Relaxed structures from a DFT study of the aqueous oxidation of the Si-H bond of Si(OSiH3)3-H (a cluster model of silicon's native oxide) by ClO⁻; 3 further explicit waters, multistep oxidation

They can include metastable forms and fragments. Learned potentials proposed many of the starting structures.

The reactants' complex (1 Cl, 16 H, 7 O and 4 Si atoms, charge -1, singlet), relaxed in B3LYP-D4 in a continuum of water:
28
pbc="F F F"
Si 1.934 -1.701 -2.091
O 1.599 -0.331 -1.222
Si 1.927 0.472 0.159
O 1.293 -0.373 1.404
Si 0.826 -0.269 2.991
O 1.272 1.941 0.065
Si 0.417 3.316 0.335
H 3.381 0.587 0.334
O -2.163 -0.346 -0.402
Cl -2.087 0.731 0.911
O -0.907 0.788 -2.46
O -0.623 -2.434 0.234
O -4.67 -1.14 -0.739
H 0.728 -2.066 -2.862
H 3.053 -1.412 -3.018
H 2.321 -2.799 -1.175
H 1.988 -0.608 3.848
H -0.26 -1.244 3.217
H 0.37 1.104 3.3
H 1.358 4.459 0.241
H -0.635 3.461 -0.694
H -0.186 3.291 1.687
H -1.405 0.381 -1.695
H 0.022 0.638 -2.219
H -1.208 -1.659 -0.006
H 0.152 -2.012 0.637
H -4.772 -1.931 -0.19
H -3.724 -0.845 -0.588

The products' complex (1 Cl, 16 H, 7 O and 4 Si atoms, charge -1, singlet), relaxed in B3LYP-D4 in a continuum of water:
28
pbc="F F F"
Si 3.256 -0.451 -2.163
O 1.911 -0.882 -1.314
Si 0.801 -0.611 -0.171
O 0.471 0.986 -0.063
Si -0.159 2.193 -1.019
O -0.579 -1.368 -0.619
Si -1.109 -2.379 -1.827
H 0.797 -1.176 2.051
O 1.365 -1.17 1.236
Cl -0.387 -1.115 3.74
O -2.507 2.094 1.828
O 0.194 1.862 2.751
O -2.555 -0.702 1.459
H 3.05 -0.836 -3.577
H 4.428 -1.167 -1.609
H 3.463 1.013 -2.058
H -0.139 3.437 -0.223
H -1.54 1.844 -1.42
H 0.688 2.339 -2.227
H -0.333 -3.64 -1.799
H -2.539 -2.646 -1.563
H -0.941 -1.713 -3.139
H -2.6 1.135 1.632
H -1.599 2.154 2.192
H 0.039 0.983 3.164
H 0.497 1.64 1.852
H -1.948 -0.889 2.212
H -2.026 -0.934 0.674

An intermediate (1 Cl, 16 H, 7 O and 4 Si atoms, charge -1, singlet), relaxed in B3LYP-D4 in a continuum of water:
28
pbc="F F F"
Si -1.132 -0.283 2.317
O 0.113 -0.542 1.275
Si 0.558 0.141 -0.178
O -0.995 0.96 -0.4
Si -1.35 2.556 -0.509
O 1.387 1.573 -0.035
Si 2.78 2.411 -0.187
H 0.392 -0.573 -1.471
O 2.1 -0.891 -0.242
Cl 3.24 -0.817 1.044
O 1.156 -3.467 -0.298
O -1.657 -3.328 -0.193
O -2.736 -0.949 -1.264
H -0.856 -1.098 3.527
H -1.219 1.143 2.719
H -2.436 -0.703 1.753
H -2.814 2.669 -0.737
H -0.653 3.209 -1.648
H -1.016 3.301 0.732
H 2.463 3.729 -0.792
H 3.394 2.638 1.145
H 3.752 1.71 -1.062
H 1.46 -3.875 -1.123
H -0.678 -3.311 -0.269
H -1.972 -2.484 -0.584
H 1.541 -2.556 -0.309
H -2.679 -0.952 -2.231
H -2.142 -0.211 -0.979
